Relaxed structures: I41md TaAs(001) on Ccce AuSn4(001)

10 cells of TaAs(001) on 3 of AuSn4(001), with [100] along [1-10]; the film is strained by +1.0% and −3.0% in the plane and +1.2% along its normal. The learned potential PET-MAD placed the film on the substrate, for up to three pairs of terminations. DFT then relaxed up to 6 Å on each side of the interface, with the rest of the substrate held and the rest of the film rigid, and the same atoms of each slab alone.

The interface (40 As, 12 Au, 48 Sn and 40 Ta atoms), relaxed in r2SCAN+rVV10:
140
Lattice="-3.2663 5.9015 0 -16.3315 -5.9015 0 0 0 38.4" pbc="T T F"
Sn -18.333 -1.388 7.549
Sn -11.8 -1.388 7.549
Sn -5.267 -1.388 7.549
Sn -14.314 1.385 7.54
Sn -7.781 1.385 7.54
Sn -1.249 1.385 7.54
Au -16.327 0.008 8.762
Au -9.794 0.008 8.762
Au -3.262 0.008 8.762
Sn -15.309 -4.345 9.457
Sn -14.082 -1.548 9.456
Sn -7.549 -1.548 9.456
Sn -12.042 1.556 9.457
Sn -5.51 1.556 9.457
Sn -4.283 4.354 9.456
Sn -17.505 -1.573 10.717
Sn -10.972 -1.573 10.717
Sn -4.44 -1.573 10.717
Sn -15.156 1.577 10.725
Sn -8.623 1.577 10.725
Sn -2.091 1.577 10.725
Au -13.065 0.001 11.74
Au -6.533 0.001 11.74
Au 0 0.001 11.74
Sn -14.134 -4.356 12.808
Sn -15.263 -1.545 12.808
Sn -8.73 -1.545 12.808
Sn -10.867 1.545 12.808
Sn -4.335 1.545 12.808
Sn -5.464 4.356 12.808
Sn -18.529 -1.545 13.905
Sn -11.997 -1.545 13.905
Sn -5.464 -1.545 13.905
Sn -14.134 1.545 13.905
Sn -7.601 1.545 13.905
Sn -1.068 1.545 13.905
Au -16.275 0.011 14.8
Au -3.235 -0.062 14.889
Au -9.748 -0.041 14.889
Sn -4.368 4.339 16.039
Sn -5.363 1.259 16.118
Sn -7.503 -1.136 16.224
Sn -13.892 -3.744 16.284
Sn -13.897 -0.616 16.324
Sn -10.304 -2.635 16.495
Sn -10.81 1.684 16.729
Sn -7.375 3.613 16.729
Sn -16.779 -4.302 16.757
Sn -17.116 -1.357 16.969
Au -12.96 1.308 18.598
Sn -12.439 -4.006 18.76
Sn -11.452 -1.041 18.756
Au -18.292 0.379 18.767
Au -5.762 2.143 18.77
Sn -4.395 -0.279 18.866
Sn -4.384 4.738 18.899
Sn -9.18 1.867 19.148
Sn -15.065 -1.618 19.16
Sn -7.781 -1.16 19.164
Sn -1.98 2.213 19.199
Ta -15.901 -4.039 21.019
Ta -17.485 -1.185 20.985
Ta -14.537 0.59 21.036
Ta -11.559 2.393 21.007
Ta -12.958 -2.3 21.073
Ta -5.475 -1.761 21.103
Ta -9.915 -0.49 21.1
Ta -2.487 0.073 21.127
Ta -7.064 1.171 21.078
Ta -4.122 2.94 21.1
As -13.592 -4.698 21.976
As -10.61 -2.907 21.959
As -12.248 0.043 22.016
As -6.422 3.57 22.018
As -3.437 5.347 22.012
As -15.239 -1.728 22.112
As -7.7 -1.168 22.148
As -4.784 0.601 22.072
As -9.325 1.81 22.144
As -1.816 2.415 22.128
Ta -12.103 -3.806 23.939
Ta -9.189 -2.059 24.01
Ta -13.728 -0.848 24
Ta -18.304 0.326 23.978
Ta -10.816 0.9 24.025
Ta -3.291 1.502 24.022
Ta -7.849 2.695 24.035
Ta -4.917 4.456 23.97
Ta -16.672 -2.624 24.054
Ta -6.222 -0.267 24.052
As -14.369 -3.22 25.005
As -11.464 -1.462 25.006
As -3.923 -0.855 25.017
As -16.018 -0.249 25.005
As -8.523 0.316 25.025
As -0.994 0.904 25.01
As -13.107 1.499 25.006
As -5.567 2.102 25.018
As -10.156 3.266 25.027
As -2.641 3.874 25.012
Ta -13.575 -4.693 26.982
Ta -10.635 -2.923 26.982
Ta -15.208 -1.742 26.982
Ta -7.696 -1.152 26.982
Ta -12.268 0.028 26.982
Ta -4.756 0.618 26.982
Ta -9.329 1.798 26.982
Ta -1.816 2.389 26.982
Ta -6.389 3.569 26.982
Ta -3.449 5.339 26.982
As -15.86 -4.103 27.979
As -12.921 -2.333 27.979
As -5.408 -1.742 27.979
As -17.493 -1.152 27.979
As -9.981 -0.562 27.979
As -2.468 0.028 27.979
As -14.554 0.618 27.979
As -7.041 1.208 27.979
As -11.614 2.389 27.979
As -4.102 2.979 27.979
Ta -14.389 -3.217 29.98
Ta -11.449 -1.446 29.98
Ta -3.936 -0.856 29.98
Ta -16.022 -0.266 29.98
Ta -8.509 0.324 29.98
Ta -0.997 0.914 29.98
Ta -13.082 1.505 29.98
Ta -5.57 2.095 29.98
Ta -10.142 3.275 29.98
Ta -2.63 3.865 29.98
As -12.106 -3.809 30.96
As -16.679 -2.629 30.96
As -9.167 -2.038 30.96
As -13.739 -0.858 30.96
As -6.227 -0.268 30.96
As -18.312 0.322 30.96
As -10.8 0.912 30.96
As -3.287 1.502 30.96
As -7.86 2.683 30.96
As -4.92 4.453 30.96

The strained slab of I41md TaAs(001) alone (40 As and 40 Ta atoms), relaxed in r2SCAN+rVV10:
80
Lattice="-3.2663 5.9015 0 -16.3315 -5.9015 0 0 0 23.04" pbc="T T F"
Ta -15.93 -4.277 6.545
Ta -12.835 -2.18 6.543
Ta -5.476 -1.916 6.546
Ta -17.408 -1.003 6.545
Ta -10.05 -0.739 6.544
Ta -2.386 0.181 6.544
Ta -14.62 0.442 6.545
Ta -6.955 1.359 6.544
Ta -11.531 2.54 6.545
Ta -4.169 2.8 6.543
As -13.561 -4.58 7.38
As -10.631 -3.061 7.384
As -15.203 -1.881 7.383
As -7.682 -1.039 7.382
As -12.254 0.141 7.384
As -4.751 0.48 7.386
As -9.324 1.66 7.379
As -1.803 2.502 7.385
As -6.374 3.682 7.381
As -3.445 5.201 7.379
Ta -9.156 -2.05 9.349
Ta -13.729 -0.869 9.35
Ta -18.302 0.311 9.347
Ta -7.85 2.671 9.348
Ta -12.096 -3.821 9.371
Ta -16.668 -2.64 9.372
Ta -6.217 -0.28 9.372
Ta -10.789 0.901 9.371
Ta -3.277 1.491 9.351
Ta -4.91 4.442 9.371
As -14.382 -3.23 10.372
As -11.442 -1.46 10.357
As -3.93 -0.87 10.372
As -16.016 -0.279 10.357
As -8.503 0.311 10.372
As -0.99 0.9 10.357
As -13.075 1.491 10.372
As -5.564 2.081 10.357
As -10.136 3.261 10.357
As -2.623 3.852 10.372
Ta -13.565 -4.705 12.328
Ta -10.625 -2.935 12.328
Ta -15.198 -1.754 12.328
Ta -7.686 -1.164 12.328
Ta -12.258 0.016 12.328
Ta -4.746 0.606 12.328
Ta -9.319 1.787 12.328
Ta -1.806 2.377 12.328
Ta -6.379 3.557 12.328
Ta -3.439 5.327 12.328
As -15.85 -4.115 13.325
As -12.911 -2.344 13.325
As -5.398 -1.754 13.325
As -17.483 -1.164 13.325
As -9.971 -0.574 13.325
As -2.458 0.016 13.325
As -14.544 0.606 13.325
As -7.031 1.196 13.325
As -11.604 2.377 13.325
As -4.092 2.967 13.325
Ta -14.379 -3.228 15.327
Ta -11.439 -1.458 15.327
Ta -3.926 -0.868 15.327
Ta -16.012 -0.278 15.327
Ta -8.499 0.312 15.327
Ta -0.987 0.903 15.327
Ta -13.072 1.493 15.327
Ta -5.56 2.083 15.327
Ta -10.132 3.263 15.327
Ta -2.62 3.853 15.327
As -12.096 -3.821 16.306
As -16.669 -2.641 16.306
As -9.157 -2.05 16.306
As -13.729 -0.87 16.306
As -6.217 -0.28 16.306
As -18.302 0.31 16.306
As -10.79 0.9 16.306
As -3.277 1.49 16.306
As -7.85 2.671 16.306
As -4.91 4.441 16.306
